Relaxed structures from a DFT study of NH adsorbed on Si-terminated tetragonal MoSi2(112) precovered with 9.7 N per nm²

They can include metastable forms and reference structures, such as a clean host or a free molecule. Learned potentials proposed many of the starting structures, and made any amorphous part.

A slab (HMo24N13Si60), relaxed in rev-vdW-DF2 with the first 48 atoms held:
98
Lattice="12.8556 0 0 -3.222 9.6417 0 0 0 25" pbc="T T F"
Si 3.178 3.18 6
Si 9.606 3.18 6
Si -0.039 6.394 6
Si 6.389 6.394 6
Si 3.172 9.608 6
Si 9.6 9.608 6
Si 5.609 2.397 6.673
Si 12.036 2.397 6.673
Si 2.392 5.611 6.673
Si 8.82 5.611 6.673
Si -0.825 8.825 6.673
Si 5.603 8.825 6.673
Mo 1.581 1.583 7.321
Mo 8.009 1.583 7.321
Mo 4.793 4.797 7.321
Mo 11.22 4.797 7.321
Mo 1.576 8.011 7.321
Mo 8.004 8.011 7.321
Si 3.982 0.769 7.968
Si 10.41 0.769 7.968
Si 0.765 3.983 7.968
Si 7.193 3.983 7.968
Si 3.977 7.197 7.968
Si 10.404 7.197 7.968
Si 3.196 3.199 8.641
Si 9.624 3.199 8.641
Si -0.02 6.413 8.641
Si 6.407 6.413 8.641
Si 3.191 9.627 8.641
Si 9.619 9.627 8.641
Mo 5.597 2.385 9.289
Mo 12.024 2.385 9.289
Mo 2.38 5.599 9.289
Mo 8.808 5.599 9.289
Mo -0.836 8.813 9.289
Mo 5.591 8.813 9.289
Si 1.57 1.571 9.937
Si 7.997 1.571 9.937
Si 4.781 4.785 9.937
Si 11.209 4.785 9.937
Si 1.564 7.999 9.937
Si 7.992 7.999 9.937
Si 4 0.787 10.609
Si 10.428 0.787 10.609
Si 0.784 4.001 10.609
Si 7.212 4.001 10.609
Si 3.995 7.215 10.609
Si 10.423 7.215 10.609
Mo 3.19 3.197 11.247
Mo -0.006 6.411 11.219
Mo 6.431 6.385 11.194
Mo 9.6 3.203 11.267
Mo 9.599 9.637 11.3
Mo 3.163 9.618 11.357
Si 11.983 2.432 11.934
Si 5.599 2.471 11.873
Si -0.78 8.766 11.919
Si 5.621 8.755 11.945
Si 2.37 5.631 12.015
Si 8.8 5.638 12.12
Si 1.538 1.598 12.461
Si 7.983 1.575 12.512
Si -1.548 4.907 12.457
Si 4.851 4.884 12.454
Si 8.08 8.05 12.559
Si 1.579 7.926 12.961
Mo 3.947 0.914 13.128
Mo 10.369 0.767 13.159
Mo 0.772 3.966 13.202
Mo 7.265 4.026 13.186
Mo -2.407 7.222 13.188
Mo 4.116 7.16 13.279
Si 12.761 0.076 13.965
Si 6.333 0.289 13.981
Si 9.341 2.836 13.959
Si 2.757 2.805 14.081
N 8.668 5.631 14.061
Si -0.556 8.96 14.441
N 0.609 7.659 14.499
Si 11.866 2.833 14.634
Si 5.833 8.723 14.638
N 5.427 1.547 14.712
Si 0.052 6.048 14.733
Si 5.39 3.252 14.781
Si 2.97 5.403 14.755
N -2.215 8.745 14.801
N 4.083 8.793 14.776
N 11.831 1.149 14.888
N 6.149 7.082 14.954
N 3.789 3.845 15.062
N -1.58 6.166 15.069
N 10.322 3.586 15.195
N 6.646 4.299 15.165
N 1.345 5.082 15.206
Si 7.335 5.904 15.275
Si 9.873 5.28 15.356
N 8.638 5.855 16.449
H 8.653 6.002 17.453

A slab (HMo24N13Si60), relaxed in rev-vdW-DF2 with the first 48 atoms held:
98
Lattice="12.8556 0 0 -3.222 9.6417 0 0 0 25" pbc="T T F"
Si 3.178 3.18 6
Si 9.606 3.18 6
Si -0.039 6.394 6
Si 6.389 6.394 6
Si 3.172 9.608 6
Si 9.6 9.608 6
Si 5.609 2.397 6.673
Si 12.036 2.397 6.673
Si 2.392 5.611 6.673
Si 8.82 5.611 6.673
Si -0.825 8.825 6.673
Si 5.603 8.825 6.673
Mo 1.581 1.583 7.321
Mo 8.009 1.583 7.321
Mo 4.793 4.797 7.321
Mo 11.22 4.797 7.321
Mo 1.576 8.011 7.321
Mo 8.004 8.011 7.321
Si 3.982 0.769 7.968
Si 10.41 0.769 7.968
Si 0.765 3.983 7.968
Si 7.193 3.983 7.968
Si 3.977 7.197 7.968
Si 10.404 7.197 7.968
Si 3.196 3.199 8.641
Si 9.624 3.199 8.641
Si -0.02 6.413 8.641
Si 6.407 6.413 8.641
Si 3.191 9.627 8.641
Si 9.619 9.627 8.641
Mo 5.597 2.385 9.289
Mo 12.024 2.385 9.289
Mo 2.38 5.599 9.289
Mo 8.808 5.599 9.289
Mo -0.836 8.813 9.289
Mo 5.591 8.813 9.289
Si 1.57 1.571 9.937
Si 7.997 1.571 9.937
Si 4.781 4.785 9.937
Si 11.209 4.785 9.937
Si 1.564 7.999 9.937
Si 7.992 7.999 9.937
Si 4 0.787 10.609
Si 10.428 0.787 10.609
Si 0.784 4.001 10.609
Si 7.212 4.001 10.609
Si 3.995 7.215 10.609
Si 10.423 7.215 10.609
Mo 3.189 3.217 11.204
Mo 9.614 3.198 11.241
Mo 6.413 6.382 11.215
Mo -0.02 6.429 11.257
Mo 3.171 9.629 11.302
Mo 9.621 9.627 11.328
Si 5.561 2.449 11.79
Si 11.996 2.454 11.945
Si 5.634 8.757 11.917
Si 2.372 5.618 12.034
Si -0.794 8.76 12.017
Si 8.764 5.556 12.056
Si 8.08 1.53 12.377
Si 1.612 1.687 12.457
Si -1.547 4.902 12.501
Si 4.852 4.885 12.499
Si 8.056 8.044 12.579
Si 1.568 8.026 12.981
Mo 10.381 0.806 13.149
Mo 4 0.984 13.094
Mo 7.162 3.786 13.154
Mo 4.103 7.215 13.245
Mo 0.803 3.941 13.253
Mo 10.367 7.167 13.3
Si 12.76 0.151 13.866
Si 6.321 0.421 13.867
Si 9.248 2.829 14.039
N 5.768 2.075 14.21
Si 5.76 8.866 14.534
Si 2.563 2.609 14.649
Si 11.866 2.811 14.586
Si -0.464 9.179 14.642
Si 2.954 5.433 14.667
N 5.96 7.171 14.701
N 0.711 7.896 14.658
N 4.034 8.967 14.748
Si 7.154 5.996 14.806
Si 0.172 6.292 14.844
N -2.19 8.807 14.796
N 11.864 1.138 14.914
Si 5.331 3.572 14.902
N 8.814 6.348 15.043
N 3.14 1.087 15.217
N 10.344 3.619 15.193
N 3.691 3.885 15.199
N 1.343 5.176 15.172
Si 10.127 5.315 15.182
N 6.689 4.457 15.319
N -1.418 6.31 15.274
H -2.535 8.49 15.712

A slab (HMo24N13Si60), relaxed in rev-vdW-DF2 with the first 48 atoms held:
98
Lattice="12.8556 0 0 -3.222 9.6417 0 0 0 25" pbc="T T F"
Si 3.178 3.18 6
Si 9.606 3.18 6
Si -0.039 6.394 6
Si 6.389 6.394 6
Si 3.172 9.608 6
Si 9.6 9.608 6
Si 5.609 2.397 6.673
Si 12.036 2.397 6.673
Si 2.392 5.611 6.673
Si 8.82 5.611 6.673
Si -0.825 8.825 6.673
Si 5.603 8.825 6.673
Mo 1.581 1.583 7.321
Mo 8.009 1.583 7.321
Mo 4.793 4.797 7.321
Mo 11.22 4.797 7.321
Mo 1.576 8.011 7.321
Mo 8.004 8.011 7.321
Si 3.982 0.769 7.968
Si 10.41 0.769 7.968
Si 0.765 3.983 7.968
Si 7.193 3.983 7.968
Si 3.977 7.197 7.968
Si 10.404 7.197 7.968
Si 3.196 3.199 8.641
Si 9.624 3.199 8.641
Si -0.02 6.413 8.641
Si 6.407 6.413 8.641
Si 3.191 9.627 8.641
Si 9.619 9.627 8.641
Mo 5.597 2.385 9.289
Mo 12.024 2.385 9.289
Mo 2.38 5.599 9.289
Mo 8.808 5.599 9.289
Mo -0.836 8.813 9.289
Mo 5.591 8.813 9.289
Si 1.57 1.571 9.937
Si 7.997 1.571 9.937
Si 4.781 4.785 9.937
Si 11.209 4.785 9.937
Si 1.564 7.999 9.937
Si 7.992 7.999 9.937
Si 4 0.787 10.609
Si 10.428 0.787 10.609
Si 0.784 4.001 10.609
Si 7.212 4.001 10.609
Si 3.995 7.215 10.609
Si 10.423 7.215 10.609
Mo 3.199 3.197 11.198
Mo -0.013 6.427 11.244
Mo 6.426 6.38 11.192
Mo 9.607 3.219 11.279
Mo 9.61 9.638 11.301
Mo 3.159 9.605 11.39
Si 5.544 2.457 11.909
Si -0.794 8.807 11.885
Si 5.612 8.763 11.944
Si 12.002 2.406 11.975
Si 2.376 5.582 12.029
Si 8.786 5.608 12.062
Si 1.592 1.66 12.38
Si 4.849 4.87 12.433
Si 7.997 1.595 12.505
Si -1.517 4.888 12.473
Si 8.011 8.035 12.519
Si 1.576 7.91 12.859
Mo 3.986 0.839 13.148
Mo 10.38 0.788 13.152
Mo 0.788 3.937 13.238
Mo 7.254 4.01 13.174
Mo 10.34 7.266 13.238
Mo 4.122 7.142 13.266
Si 9.395 2.882 13.945
Si 6.454 0.352 13.977
N 8.73 5.654 14.039
Si 9.414 9.449 13.985
Si -0.823 8.866 14.334
Si 2.432 2.53 14.535
N 0.644 7.872 14.492
Si 11.888 2.704 14.591
Si 2.92 5.291 14.643
Si 5.847 8.719 14.618
N 5.434 1.516 14.706
Si 0.08 6.236 14.746
Si 5.327 3.221 14.755
N 4.098 8.776 14.779
N 2.555 0.847 14.877
N 11.896 1.013 14.924
N 6.196 7.084 14.916
N 3.677 3.691 15.068
N 6.581 4.304 15.128
N -1.567 6.356 15.135
N 10.416 3.63 15.169
N 1.296 5.182 15.203
Si 7.353 5.881 15.244
Si 9.937 5.319 15.351
N 8.65 5.807 16.43
H 8.623 5.854 17.445
